Relaxed point defects in RhCePd6 (P4/mmm)

Each is one defect in a periodic cell, named by the atoms that it adds and removes. Nearby atoms may have rearranged, and its site needn't be the most stable one. Unless it was free, the lattice is the bulk crystal's, which may come from another functional.

One interstitial C atom (CCe8Pd48Rh8, net moment 7.2 μB), relaxed in r2SCAN with the lattice free:
65
Lattice="8.1506 0 0 8.1506 8.1506 0 -20.3765 -20.3765 15.5822" pbc="T T T"
Pd -2.035 -2.038 2.027
Pd 2.04 -2.038 2.029
Ce -0.034 -0.036 2.026
Ce 4.114 -0.036 2.026
Pd 6.115 2.038 2.029
Ce 4.114 4.112 2.026
Ce 8.117 4.112 2.026
Pd 2.04 2.038 2.142
Pd 2.04 -4.062 4.047
Pd 2.04 -0.013 4.047
Pd 4.091 2.038 4.047
Pd 8.14 2.038 4.047
Pd -2.035 -4.076 4.063
Pd 0.004 -2.038 4.063
Pd 4.077 -2.038 4.063
Pd 6.115 0.001 4.063
Pd -6.111 -6.113 5.935
Pd -2.035 -2.038 5.947
Pd -2.035 -6.113 5.952
Pd -4.077 -4.08 5.973
Pd 0.007 -4.08 5.973
Pd 2.04 -2.038 5.952
Pd 0.007 0.004 5.973
Pd 4.073 0.004 5.973
Pd -2.035 -8.153 7.785
Pd -6.111 -8.148 7.791
Pd -4.075 -6.113 7.791
Pd 0.005 -6.113 7.791
Pd -2.035 -4.073 7.785
Pd 2.04 -4.078 7.791
Pd 0 -2.038 7.785
Pd 4.08 -2.038 7.785
Pd -12.219 -12.221 9.604
Pd -8.153 -12.221 9.604
Pd -10.186 -10.188 9.642
Pd -6.111 -10.188 9.625
Pd -8.153 -8.155 9.604
Pd -4.068 -8.155 9.604
Pd -6.111 -6.113 9.629
Pd -2.035 -6.113 9.625
Pd -12.222 -14.264 11.513
Pd -8.149 -14.264 11.513
Pd -10.186 -12.239 11.529
Pd -6.111 -12.225 11.513
Pd -8.135 -10.188 11.529
Pd -4.086 -10.188 11.529
Pd -6.111 -8.152 11.513
Pd -2.035 -8.138 11.529
Pd -10.186 -10.188 13.434
Pd -14.261 -14.264 13.549
Pd -10.186 -14.264 13.548
Pd -6.111 -10.188 13.548
Ce -16.262 -16.265 13.55
Ce -12.26 -16.265 13.55
Ce -12.26 -12.262 13.55
Ce -8.112 -12.262 13.55
Rh -14.261 -20.37 15.579
C -18.336 -18.339 15.579
Rh -16.297 -18.339 15.579
Rh -12.225 -18.339 15.579
Rh -14.261 -16.308 15.579
Rh -10.186 -16.3 15.579
Rh -12.217 -14.264 15.579
Rh -8.155 -14.264 15.579
Rh -10.186 -12.227 15.579
